Relaxed structures: ZnSe/AlP on GaAs0.34P0.66(110)

Each layer is strained to the substrate's lattice, and an alloy is one quasirandom cell.

Bulk ZnSe, strained in its (110) plane (ZnSe), relaxed in r2SCAN+rVV10:
{"group": "Imm2", "cell": {"a": 3.895, "b": 4.073, "c": 5.509}, "sites": [["Se", "2b", 0, 0.5, 0.2456], ["Zn", "2a", 0, 0, 0.0044]]}

A superlattice of the two layers (8 Al, 8 P, 8 Se and 8 Zn atoms), relaxed in r2SCAN:
32
Lattice="3.8954 0 0 0 5.509 0 0 0 31.6707" pbc="T T T"
Zn 0 0.077 0.902
Se 1.948 4.086 1.012
Se 0 1.287 3.037
Zn 1.948 2.715 3.046
Se 1.948 4.048 5.082
Zn 0 5.477 5.081
Se 0 1.291 7.127
Zn 1.948 2.72 7.124
Se 1.948 4.046 9.168
Zn 0 5.475 9.171
Se 0 1.295 11.212
Zn 1.948 2.723 11.213
Zn 0 5.47 13.247
Se 1.948 4.042 13.256
Se 0 1.332 15.281
Zn 1.948 2.832 15.392
P 1.948 4.182 17.271
Al 0 5.498 17.315
P 0 1.438 19.178
Al 1.948 2.801 19.181
Al 0 0.042 21.099
P 1.948 4.184 21.106
P 0 1.43 23.019
Al 1.948 2.796 23.024
Al 0 0.042 24.939
P 1.948 4.184 24.944
P 0 1.43 26.858
Al 1.948 2.796 26.864
Al 0 0.046 28.782
P 1.948 4.192 28.785
Al 1.948 2.742 30.648
P 0 1.426 30.693
